Relaxed structures: amorphous Si60La25Al15 oxide

A learned potential made each cell by melting and quenching, and set its density. DFT then relaxed only the atoms.

A cell of the glass (Al5La7O52Si17), relaxed in r2SCAN:
81
Lattice="10.5924 0 0 0 10.5924 0 0 0 10.5924" pbc="T T T"
O 10.573 3.793 0.017
Si 3.55 4.244 0.003
O 3.839 0.237 0.287
La 0.252 9.402 0.337
O 2.211 5.1 0.377
Al 9.084 6.494 0.664
La 3.647 8.383 0.773
O 7.522 10.337 0.759
O 1.28 0.885 0.875
Si 2.814 1.378 0.953
O 4.674 4.551 1.131
Si 0.798 4.679 1.124
O 8.902 8.178 1.354
O 0.061 6.062 1.509
O 8.086 5.445 1.628
Si 7.634 9.088 1.769
O 6.347 8.088 1.893
O 1.712 8.737 2.188
O 3.204 1.641 2.479
O 1.016 3.956 2.54
O 4.38 6.7 2.557
Si 4.828 5.122 2.66
O 4.41 9.245 2.998
Si 7.873 5.019 3.143
Si 5.326 7.942 3.191
O 6.255 5.012 3.337
O 7.747 9.665 3.287
O 10.339 9.762 3.424
O 8.289 3.459 3.481
La 1.023 1.94 3.748
O 3.835 4.446 3.716
Si 1.302 9.2 3.71
La 0.336 6.031 4.025
O 8.746 5.919 4.147
O 9.06 1.189 4.208
Si 8.962 10.141 4.224
La 4.385 0.564 4.441
O 6.404 1.705 4.437
O 2.002 10.488 4.382
Si 7.856 2.31 4.545
O 5.829 7.534 4.628
O 1.271 7.999 4.778
O 2.961 2.447 5.146
Si 3.289 4.011 5.16
O 1.941 4.886 5.434
O 8.812 9.597 5.701
O 0.287 2.859 6.03
O 4.139 9.275 6.006
O 8.211 2.751 6.094
Al 5.252 7.966 6.204
O 4.143 4.283 6.549
Si 9.585 2.43 6.889
O 4.269 6.812 7.24
O 6.573 8.387 7.227
La 2.379 8.901 7.36
Al 9.065 9.942 7.367
O 9.663 0.958 7.501
O 8.941 6.554 7.548
La 1.458 4.322 7.622
Si 4.727 5.309 7.688
O 0.991 6.532 7.764
O 6.285 5.188 7.895
O 10.347 8.864 7.948
O 3.436 0.268 8.241
O 9.775 3.46 8.194
Si 10.201 7.236 8.268
Al 7.636 6.012 8.573
O 7.821 9.983 8.747
Si 6.682 8.726 8.772
O 3.886 4.793 9.067
Si 4.55 0.249 9.359
O 5.814 1.234 9.402
O 5.268 9.286 9.435
O 7.131 7.407 9.577
Si 9.191 3.561 9.752
O 8.429 4.987 9.788
O 2.088 8.657 9.828
O 10.013 7.199 9.873
Al 7.404 0.8 9.959
O 8.434 2.196 10.079
O 3.12 2.691 10.547

A cell of the glass (Al4La8O52Si17), relaxed in r2SCAN:
81
Lattice="10.6447 0 0 0 10.6447 0 0 0 10.6447" pbc="T T T"
O 0.534 7.237 0.031
Si 2.366 1.402 0.123
O 8.474 7.158 0.182
O 2.728 2.957 0.494
O 2.82 8.296 0.565
O 8.05 2.305 0.673
O 7.805 10.126 0.787
O 7.971 4.802 1.197
Si 1.378 8.014 1.222
La 6.065 0.732 1.419
O 1.802 0.834 1.506
Si 8.38 6.311 1.564
O 3.753 5.056 1.728
La 4.567 7.137 1.739
Si 2.575 3.978 1.751
O 1.059 4.622 1.769
O 0.56 9.267 1.822
Si 8.224 3.324 1.888
O 9.76 6.406 2.326
O 7.165 6.91 2.502
O 1.626 7.007 2.491
O 6.795 2.889 2.698
O 5.132 9.38 2.739
Si 1.267 10.498 2.661
Si 0.554 5.791 2.78
O 9.407 3.236 2.913
O 4.467 1.117 3.24
O 2.564 3.209 3.205
O 2.591 9.805 3.377
O 0.4 0.647 3.705
Si 4.131 10.205 3.689
Si 7.134 6.523 4.113
Al 3.757 2.433 4.158
Si 6.678 3.437 4.233
O 7.35 4.925 4.172
O 0.415 5.403 4.316
La 0.396 2.764 4.563
O 5.635 6.887 4.623
O 5.13 3.38 4.712
O 8.342 7.336 4.825
O 8.225 10.168 4.838
O 7.451 2.508 5.283
O 4.329 10.196 5.327
O 2.767 1.64 5.398
Si 8.458 8.795 5.634
Al 8.216 1.006 5.788
O 3.643 5.606 5.753
Si 5.083 6.277 6.081
Si 3.349 0.421 6.343
O 9.811 1.504 6.299
La 0.105 6.419 6.448
O 9.868 8.721 6.416
O 1.397 4.309 6.55
O 6.293 5.315 6.611
O 7.144 8.605 6.634
O 7.076 0.56 7.105
Si 2.741 5.042 7.066
O 2.339 10.086 7.124
La 5.713 3.135 7.301
O 4.969 7.275 7.331
O 4.152 1.298 7.486
O 2.111 6.475 7.687
Si 6.673 9.748 7.689
La 0.218 0.21 7.849
O 3.832 4.304 7.977
O 5.167 9.754 8.326
O 9.507 6.742 8.546
O 7.424 3.779 8.774
La 6.875 6.297 8.779
La 3.471 8.025 8.862
Al 4.712 0.673 9.014
O 7.501 9.246 8.998
O 8.832 0.876 9.285
O 1.427 1.194 9.501
O 6.107 1.529 9.602
Al 7.732 2.277 9.613
O 9.856 9.195 9.766
Si 9.8 7.546 9.893
Si 8.475 10.097 10.001
O 5.243 7.048 10.174
O 3.806 0.602 10.486

A cell of the glass (Al4La6O51Si18), relaxed in r2SCAN:
79
Lattice="10.5041 0 0 0 10.5041 0 0 0 10.5041" pbc="T T T"
O 2.75 1.752 0.283
Si 3.626 5.362 0.532
O 6.438 8.659 0.499
O 9.005 9.894 0.577
O 5.679 2.215 0.677
O 4.597 6.711 0.791
O 3.941 9.248 1.053
Si 5.047 8.137 1.396
Si 7.749 9.339 1.443
O 7.197 4.985 1.516
O 0.714 3.38 1.562
O 3.246 4.444 1.814
La 4.241 1.155 1.983
O 8.189 8.001 2.202
La 9.232 1.638 2.307
O 7.235 0.019 2.398
Si 1.902 3.827 2.551
O 5.188 8.005 3
O 8.67 3.501 3.141
Si 7.638 4.716 3.073
O 2.389 2.512 3.393
O 1.267 5.089 3.39
O 2.69 7.424 3.685
O 8.253 6.027 3.805
Si 8.306 7.639 3.79
O 6.328 4.249 3.93
O 10.344 0.433 3.97
O 5.268 1.768 4.058
Si 3.985 8.312 4.094
O 3.759 9.911 4.062
O 9.797 8.23 4.199
Si 2.049 6.075 4.391
O 7.239 8.378 4.702
O 3.36 5.209 4.819
Si 5.964 2.984 4.871
Si 10.163 9.647 4.893
La 2.409 1.078 5.276
La 6.314 10.332 5.294
O 4.522 7.945 5.634
O 1.108 9.453 5.648
O 7.198 2.258 5.668
O 1.205 6.518 5.668
O 4.936 3.541 6.013
O 9.01 9.893 6.075
Si 3.698 4.53 6.233
O 4.259 0.673 6.541
Al 1.167 7.95 6.611
O 2.406 3.643 6.711
O 10.381 2.729 7.012
Si 4.169 7.37 7.138
O 4.11 5.752 7.217
O 2.686 7.964 7.512
Si 9.101 9.213 7.602
La 8.248 2.21 7.741
O 10.389 8.246 7.738
O 6.443 0.395 7.806
Si 1.257 3.063 7.761
Si 4.909 0.849 8.009
O 1.932 1.574 8.103
O 7.774 8.501 8.091
O 9.326 0.104 8.42
O 5.071 7.863 8.393
O 4.986 2.377 8.59
O 3.819 0.066 9.027
O 1.132 3.872 9.11
Al 6.657 7.802 9.178
Si 2.452 0.898 9.503
O 7.019 3.738 9.571
O 7.245 6.324 9.747
Si 5.494 3.165 9.922
La 2.594 8.19 9.9
O 1.271 10.27 9.891
Al 10.054 0.254 9.97
O 4.531 4.451 10.068
O 9.829 1.938 10.347
O 9.283 4.692 10.377
O 2.336 6.069 10.405
Al 0.09 3.577 10.456
Si 7.729 4.997 10.468

A cell of the glass (Al4La8O52Si17), relaxed in r2SCAN:
81
Lattice="10.6447 0 0 0 10.6447 0 0 0 10.6447" pbc="T T T"
La 4.996 7.258 0.044
O 1.076 4.474 0.131
Si 0.546 0.3 0.208
O 1.534 9.65 0.183
O 9.225 5.372 0.541
O 7.335 7.344 0.512
Si 4.597 0.362 0.743
O 5.824 1.443 0.668
Si 7.697 5.796 0.709
O 2.867 7.564 0.984
O 5.18 9.496 0.983
Si 10.612 4.874 1.245
O 3.409 5.088 1.181
La 8.091 9.656 1.372
O 0.423 0.77 1.725
O 3.648 0.727 2.021
La 5.063 3.261 2.042
O 0.66 6.19 2.038
O 9.932 8.542 2.064
O 7.051 5.354 2.166
O 10.292 3.761 2.329
Al 2.533 6.391 2.352
O 5.072 7.119 2.588
O 8.298 0.788 2.811
Si 0.239 7.611 2.926
O 1.79 7.995 3.233
Si 6.328 6.358 3.314
La 4.152 9.28 3.371
La 1.684 1.365 3.521
O 6.517 2.473 3.731
O 7.412 7.538 3.742
O 6.065 10.379 3.744
O 2.733 5.548 3.847
Si 7.108 0.946 3.869
O 3.694 3.101 3.931
O 10.008 7.126 4.229
La 9.56 3.114 4.375
O 5.88 5.313 4.414
Si 2.723 4.205 4.709
O 1.278 3.442 4.751
Si 8.629 7.746 4.849
O 3.108 0.223 5.011
O 10.384 0.921 5.148
O 8.847 9.312 5.209
O 7.824 1.085 5.383
Si 9.139 0.154 5.821
La 5.841 3.506 5.812
O 8.549 4.35 5.994
O 3.437 4.427 6.194
O 8.198 6.928 6.154
Si 3.651 0.571 6.508
O 5.117 1.306 6.514
Si 8.881 5.651 6.927
O 3.843 7.145 7.064
O 3.937 9.735 7.189
O 10.398 6.008 7.297
O 1.512 8.417 7.363
O 9.051 0.183 7.468
O 2.771 1.445 7.541
Al 3.799 5.498 7.557
Si 3.081 8.421 7.645
O 5.483 5.087 7.909
Al 0.258 7.448 8.161
O 8.056 5.443 8.326
O 6.857 3.015 8.385
O 9.497 8.429 8.396
La 6.074 0.909 8.685
Si 6.772 4.576 8.742
Si 8.993 9.856 8.807
O 3.108 5.454 9.187
Al 2.688 1.621 9.275
O 3.281 8.383 9.313
O 7.468 9.904 9.39
O 1.099 1.379 9.827
O 0.901 7.248 9.788
O 3.943 0.487 9.891
O 3.291 3.051 10.166
O 9.733 10.443 10.192
Si 2.672 4.521 10.438
O 6.627 4.937 10.367
Si 2.007 8.201 10.388

A cell of the glass (Al5La7O52Si17), relaxed in r2SCAN:
81
Lattice="10.5924 0 0 0 10.5924 0 0 0 10.5924" pbc="T T T"
O 10.207 0.085 0.271
O 9.132 7.286 0.283
O 4.94 10.251 0.288
Si 8.59 0.366 0.439
O 8.511 4.709 0.558
O 0.908 4.791 0.831
O 4.226 6.105 0.809
O 1.131 2.167 0.954
Al 7.681 3.297 1.012
O 2.229 10.391 0.982
Si 0.839 0.582 1.232
O 8.47 1.793 1.157
Si 3.338 7.366 1.301
O 7.998 9.779 1.422
La 4.388 3.712 1.462
Al 8.723 8.153 1.708
O 2.007 6.839 2.088
Si 1.389 5.309 2.307
O 4.019 8.386 2.348
O 4.275 1.596 2.352
O 6.736 3.503 2.481
O 7.303 7.529 2.537
O 10.11 8.463 2.669
La 5.882 9.887 2.68
O 0.489 0.333 2.803
O 2.648 4.373 2.799
O 0.356 5.162 3.503
Si 10.395 9.684 3.637
O 6.043 5.514 3.9
Si 4.221 1.752 3.963
Si 6.376 3.931 4.004
Si 6.818 6.966 3.985
O 4.929 3.235 4.271
O 5.673 8.063 4.376
O 9.094 10.254 4.396
La 3.313 7.929 4.546
O 5.074 0.518 4.553
O 2.793 1.872 4.713
O 0.89 9.086 4.787
La 1.456 3.812 4.988
O 8.025 6.774 5.02
O 7.42 3.49 5.139
O 2.673 5.977 5.635
Al 8.486 10.268 6.016
O 4.174 9.185 6.318
O 7.076 9.306 6.333
Si 0.673 9.217 6.448
O 8.086 1.265 6.497
Si 8.049 2.842 6.503
O 9.521 3.471 6.687
O 9.674 9.121 6.802
O 1.295 0 6.862
Si 5.644 8.784 6.853
La 3.363 0.835 6.985
O 0.599 5.329 6.973
Si 1.869 6.293 6.996
O 5.805 7.167 7.037
O 1.468 7.87 7.042
La 8.232 7.107 7.149
O 2.667 3.244 7.271
O 7.169 3.41 7.787
Al 10.195 4.333 8.035
O 2.798 5.757 8.289
Si 3.178 4.126 8.473
O 5.627 9.247 8.453
O 5.401 1.559 8.567
O 4.814 4.197 8.625
Si 6.003 3.039 8.839
O 9.345 5.643 8.792
O 3.088 10.573 9.07
La 4.972 6.9 9.217
O 0.238 3.328 9.268
Al 5.951 0.078 9.431
O 7.091 6.393 9.511
O 7.652 0.292 9.721
O 2.72 3.615 9.981
Si 8.526 5.977 10.189
O 6.34 3.172 10.415
O 3.201 8.267 10.502
Si 3.34 9.951 10.485
Si 1.138 3.444 10.562

A cell of the glass (Al4La8O52Si17), relaxed in r2SCAN:
81
Lattice="10.6447 0 0 0 10.6447 0 0 0 10.6447" pbc="T T T"
La 7.926 8.797 0.135
O 8.842 6.217 0.21
Si 10.386 6.818 0.188
La 8.216 1.889 0.276
O 0.882 5.756 0.527
O 3.53 6.026 0.726
O 5.036 2.808 0.845
O 10.296 8.2 1.021
O 7.203 4.382 1.324
Si 0.727 2.561 1.464
Si 7.853 5.867 1.543
O 6.749 7.083 1.482
Al 2.188 5.286 1.597
O 1.313 1.078 1.796
O 1.939 3.566 1.857
O 9.906 2.723 2.133
O 5.43 10.016 2.087
Al 6.094 3.367 2.244
O 8.148 10.208 2.165
La 3.595 1.374 2.257
O 6.776 1.687 2.364
La 4.431 7.733 2.424
Si 6.724 0.092 2.772
O 8.824 5.832 2.813
La 10.613 9.783 2.859
O 2.179 6.064 3.165
O 2.658 9.368 3.305
O 4.662 3.367 3.411
O 6.948 3.877 3.985
La 9.311 4.026 4.039
O 4.79 6.934 4.449
O 9.774 8.411 4.433
O 6.485 10.592 4.393
O 3.337 0.989 4.541
O 1.357 3.822 4.479
Si 1.64 5.401 4.537
Si 2.6 10.164 4.74
Si 5.576 3.551 4.77
O 0.123 5.964 4.889
O 1.057 0.045 4.978
Si 10.034 7.304 5.51
O 5.659 2.189 5.641
Si 6.589 0.851 5.737
O 2.691 5.746 5.723
Si 4.291 6.143 5.733
O 8.16 1.261 5.782
O 5.08 4.69 5.829
La 1.709 2.189 6.031
O 3.217 9.4 6.028
O 10.138 2.805 6.128
O 8.662 6.694 6.267
O 0.395 7.696 6.699
Si 8.851 2.235 6.893
O 6.224 0.145 7.129
O 7.808 3.406 7.215
O 4.402 6.937 7.155
Al 3.727 8.583 7.467
Si 7.905 6.908 7.661
O 9.285 1.382 8.231
O 1.704 3.816 8.203
O 7.028 5.747 8.214
Si 0.703 8.187 8.186
Al 6.591 4.058 8.282
O 0.11 9.675 8.28
O 2.302 8.037 8.431
O 7.998 8.236 8.438
O 4.76 9.335 8.643
Si 5.678 0.02 8.678
O 1.22 1.259 8.663
O 4.82 4.088 8.769
Si 10.434 0.445 8.958
O 4.73 1.298 9.044
La 3.048 5.646 9.102
O 10.629 7.168 9.231
Si 1.647 2.7 9.362
O 6.656 2.87 9.576
Si 4.859 2.747 9.837
O 6.858 10.624 9.803
O 3.077 2.767 10.1
O 9.822 0.225 10.424
O 0.45 2.828 10.489
